Relaxed structures from a DFT study of one Ar atom on free-standing pristine monolayer InSe

They can include metastable forms, forms that only their symmetry keeps from distorting, and reference structures, such as a clean host or a free molecule. Many lattices were held, and may come from another functional. Learned potentials proposed many of the starting structures, and made any amorphous part.

A sheet (32 In and 32 Se atoms), relaxed in r2SCAN+rVV10:
64
Lattice="16.0413 0 0 -8.0206 13.8922 0 0 0 19" pbc="T T F"
Se 2.005 1.157 6.817
Se 6.016 1.157 6.817
Se 10.026 1.157 6.817
Se 14.036 1.157 6.817
Se 0 4.63 6.817
Se 4.01 4.63 6.817
Se 8.021 4.63 6.816
Se 12.031 4.63 6.817
Se -2.005 8.104 6.817
Se 2.005 8.103 6.817
Se 6.016 8.104 6.817
Se 10.026 8.104 6.817
Se -4.01 11.577 6.818
Se 0 11.576 6.817
Se 4.01 11.577 6.817
Se 8.021 11.576 6.817
In 0 2.315 8.109
In 4.01 2.315 8.109
In 8.021 2.315 8.109
In 12.031 2.315 8.109
In -2.005 5.788 8.108
In 2.005 5.788 8.109
In 6.016 5.788 8.109
In 10.026 5.788 8.108
In -4.01 9.261 8.109
In 0 9.261 8.109
In 4.011 9.261 8.109
In 8.021 9.261 8.11
In -6.016 12.734 8.109
In -2.005 12.734 8.11
In 2.005 12.734 8.11
In 6.016 12.734 8.11
In 0 2.316 10.89
In 4.01 2.316 10.891
In 8.021 2.316 10.89
In 12.031 2.316 10.89
In -2.005 5.789 10.89
In 2.005 5.789 10.891
In 6.016 5.789 10.89
In 10.026 5.789 10.89
In -4.01 9.262 10.89
In 0 9.262 10.891
In 4.01 9.262 10.89
In 8.02 9.262 10.891
In -6.016 12.735 10.89
In -2.005 12.735 10.891
In 2.005 12.735 10.891
In 6.015 12.735 10.891
Se 2.005 1.158 12.183
Se 6.016 1.158 12.183
Se 10.026 1.158 12.183
Se 14.036 1.158 12.183
Se 0 4.631 12.183
Se 4.011 4.631 12.182
Se 8.021 4.631 12.183
Se 12.031 4.631 12.182
Se -2.005 8.104 12.183
Se 2.005 8.104 12.183
Se 6.015 8.104 12.183
Se 10.026 8.104 12.183
Se -4.01 11.577 12.183
Se 0 11.577 12.184
Se 4.01 11.577 12.183
Se 8.021 11.577 12.183

A sheet (1 Ar, 32 In and 32 Se atoms), relaxed in r2SCAN+rVV10:
65
Lattice="16.0413 0 0 -8.0206 13.8922 0 0 0 19" pbc="T T F"
Se 2.008 1.157 5.224
Se 6.022 1.155 5.218
Se 10.033 1.155 5.221
Se 14.043 1.156 5.226
Se 0.004 4.626 5.226
Se 4.016 4.629 5.219
Se 8.026 4.628 5.222
Se 12.036 4.628 5.223
Se -1.999 8.101 5.22
Se 2.012 8.101 5.221
Se 6.022 8.101 5.222
Se 10.031 8.101 5.222
Se -4.004 11.573 5.218
Se 0.007 11.573 5.22
Se 4.017 11.574 5.222
Se 8.025 11.573 5.22
In 0.004 2.313 6.523
In 4.018 2.313 6.51
In 8.027 2.312 6.512
In 12.036 2.313 6.515
In -2.001 5.787 6.514
In 2.011 5.785 6.513
In 6.02 5.785 6.514
In 10.031 5.786 6.515
In -4.003 9.259 6.511
In 0.007 9.258 6.512
In 4.016 9.259 6.513
In 8.027 9.259 6.514
In -6.009 12.731 6.509
In -1.999 12.731 6.509
In 2.012 12.732 6.513
In 6.022 12.731 6.514
In 0.006 2.312 9.305
In 4.018 2.312 9.29
In 8.028 2.311 9.293
In 12.037 2.312 9.297
In -2 5.787 9.295
In 2.012 5.785 9.294
In 6.021 5.784 9.295
In 10.032 5.785 9.296
In -4.002 9.258 9.292
In 0.007 9.258 9.293
In 4.018 9.258 9.295
In 8.027 9.259 9.295
In -6.008 12.73 9.289
In -1.998 12.731 9.29
In 2.013 12.731 9.294
In 6.022 12.732 9.295
Se 2.017 1.151 10.584
Se 6.022 1.154 10.583
Se 10.032 1.153 10.587
Se 14.04 1.153 10.591
Se 0.006 4.632 10.588
Se 4.016 4.625 10.586
Se 8.027 4.626 10.586
Se 12.038 4.628 10.588
Se -1.998 8.102 10.586
Se 2.012 8.101 10.586
Se 6.022 8.1 10.586
Se 10.033 8.102 10.585
Se -4.003 11.574 10.582
Se 0.006 11.574 10.583
Se 4.017 11.573 10.586
Se 8.029 11.575 10.586
Ar 0.043 2.313 13.782

A sheet (1 Ar, 32 In and 32 Se atoms), relaxed in r2SCAN+rVV10:
65
Lattice="16.0413 0 0 -8.0206 13.8922 0 0 0 19" pbc="T T F"
Se 2.003 1.159 5.247
Se 6.014 1.157 5.243
Se 10.026 1.157 5.243
Se 14.038 1.159 5.247
Se 0 4.631 5.249
Se 4.009 4.633 5.244
Se 8.02 4.632 5.241
Se 12.033 4.632 5.244
Se -2.005 8.105 5.248
Se 2.005 8.106 5.247
Se 6.014 8.106 5.242
Se 10.028 8.105 5.242
Se -4.011 11.579 5.248
Se 0 11.578 5.247
Se 4.011 11.579 5.247
Se 8.021 11.581 5.247
In 0 2.317 6.542
In 4.01 2.318 6.534
In 8.02 2.317 6.532
In 12.031 2.316 6.534
In -2.005 5.79 6.539
In 2.005 5.79 6.539
In 6.016 5.79 6.533
In 10.026 5.789 6.533
In -4.011 9.263 6.538
In 0 9.263 6.54
In 4.011 9.263 6.538
In 8.021 9.262 6.53
In -6.015 12.737 6.541
In -2.006 12.736 6.538
In 2.005 12.736 6.538
In 6.016 12.736 6.541
In 0 2.316 9.324
In 4.011 2.317 9.315
In 8.021 2.316 9.313
In 12.031 2.317 9.315
In -2.005 5.789 9.32
In 2.005 5.789 9.319
In 6.015 5.79 9.314
In 10.026 5.789 9.314
In -4.011 9.263 9.319
In 0 9.263 9.32
In 4.011 9.263 9.319
In 8.021 9.259 9.31
In -6.016 12.737 9.322
In -2.006 12.736 9.319
In 2.006 12.736 9.319
In 6.016 12.736 9.322
Se 2.009 1.161 10.613
Se 6.016 1.161 10.608
Se 10.025 1.161 10.608
Se 14.033 1.16 10.613
Se 0 4.633 10.612
Se 4.012 4.632 10.608
Se 8.021 4.632 10.604
Se 12.029 4.631 10.608
Se -2.006 8.105 10.61
Se 2.006 8.105 10.61
Se 6.017 8.104 10.607
Se 10.024 8.104 10.607
Se -4.01 11.578 10.612
Se 0 11.579 10.611
Se 4.01 11.578 10.611
Se 8.021 11.571 10.606
Ar 8.028 13.798 13.759

A sheet (1 Ar, 32 In and 32 Se atoms), relaxed in r2SCAN+rVV10:
65
Lattice="16.0413 0 0 -8.0206 13.8922 0 0 0 19" pbc="T T F"
Se 0 4.77 6.656
Se -3.89 11.507 6.656
Se 3.89 11.507 6.657
Se 6.02 1.145 6.814
Se 10.021 1.145 6.814
Se 4.002 4.641 6.814
Se 8.02 4.63 6.834
Se 12.039 4.641 6.813
Se -2.004 8.104 6.829
Se 2.005 8.104 6.829
Se 6.003 8.106 6.814
Se 10.038 8.106 6.814
Se 0 11.576 6.829
Se 2 1.155 6.926
Se 14.041 1.155 6.926
Se 8.021 11.582 6.926
In 4.037 2.331 8.116
In 8.02 2.303 8.11
In 12.004 2.331 8.115
In 0 2.568 8.071
In -1.988 5.788 8.099
In 1.988 5.788 8.101
In 6.005 5.795 8.11
In 10.035 5.794 8.109
In 8.021 9.231 8.117
In -4.002 9.276 8.1
In 0 9.262 8.114
In 4.002 9.277 8.1
In -5.797 12.608 8.072
In 5.796 12.608 8.072
In -2.014 12.72 8.1
In 2.014 12.72 8.101
Ar 0 0 9.502
In 4.037 2.331 10.884
In 8.021 2.303 10.89
In 12.004 2.331 10.883
In 0 2.569 10.929
In -1.988 5.788 10.898
In 1.989 5.788 10.899
In 6.005 5.794 10.89
In 10.036 5.794 10.889
In 8.021 9.231 10.885
In -4.002 9.276 10.899
In 0 9.262 10.887
In 4.003 9.276 10.899
In -5.796 12.607 10.93
In 5.796 12.608 10.93
In -2.014 12.72 10.899
In 2.014 12.72 10.9
Se 2.001 1.155 12.074
Se 14.04 1.156 12.074
Se 8.021 11.583 12.074
Se 6.02 1.145 12.186
Se 10.021 1.146 12.186
Se 4.002 4.641 12.186
Se 8.021 4.63 12.166
Se 12.04 4.642 12.186
Se -2.005 8.104 12.171
Se 2.005 8.104 12.171
Se 6.002 8.106 12.187
Se 10.04 8.106 12.186
Se 0 11.577 12.171
Se 0 4.771 12.343
Se -3.888 11.507 12.343
Se 3.889 11.507 12.344

A sheet (1 Ar, 32 In and 32 Se atoms), relaxed in r2SCAN+rVV10:
65
Lattice="16.0413 0 0 -8.0206 13.8922 0 0 0 19" pbc="T T F"
Ar 16.013 0.009 5.253
Se 2.01 1.16 8.377
Se 6.016 1.16 8.38
Se 10.025 1.161 8.38
Se 14.03 1.161 8.379
Se 0 4.631 8.372
Se 4.013 4.63 8.38
Se 8.021 4.631 8.385
Se 12.029 4.63 8.38
Se -2.005 8.104 8.375
Se 2.006 8.103 8.375
Se 6.018 8.102 8.38
Se 10.025 8.102 8.38
Se -4.009 11.577 8.372
Se 0.001 11.578 8.375
Se 4.01 11.577 8.371
Se 8.021 11.571 8.377
In 0 2.316 9.663
In 4.012 2.316 9.675
In 8.021 2.315 9.675
In 12.028 2.317 9.677
In -2.005 5.788 9.666
In 2.005 5.787 9.667
In 6.015 5.788 9.675
In 10.027 5.789 9.675
In -4.01 9.262 9.666
In 0.001 9.262 9.665
In 4.011 9.262 9.665
In 8.021 9.259 9.675
In -6.015 12.734 9.663
In -2.006 12.735 9.666
In 2.007 12.735 9.666
In 6.016 12.734 9.663
In 0 2.315 12.444
In -2.005 5.788 12.448
In 2.005 5.788 12.448
In -4.01 9.262 12.447
In 0.001 9.262 12.446
In 4.011 9.262 12.446
In -6.015 12.734 12.444
In -2.005 12.734 12.447
In 2.006 12.735 12.447
In 6.016 12.734 12.444
In 4.012 2.316 12.455
In 8.02 2.315 12.456
In 12.029 2.317 12.457
In 6.015 5.788 12.456
In 10.027 5.788 12.456
In 8.021 9.259 12.455
Se 2.003 1.156 13.739
Se 6.015 1.155 13.745
Se 10.025 1.155 13.746
Se 14.038 1.156 13.739
Se 0 4.629 13.738
Se 4.008 4.632 13.745
Se 8.021 4.631 13.747
Se 12.034 4.633 13.746
Se -2.004 8.104 13.738
Se 2.006 8.104 13.738
Se 6.013 8.105 13.745
Se 10.029 8.105 13.745
Se -4.011 11.577 13.738
Se 0 11.576 13.738
Se 4.012 11.577 13.738
Se 8.021 11.579 13.739
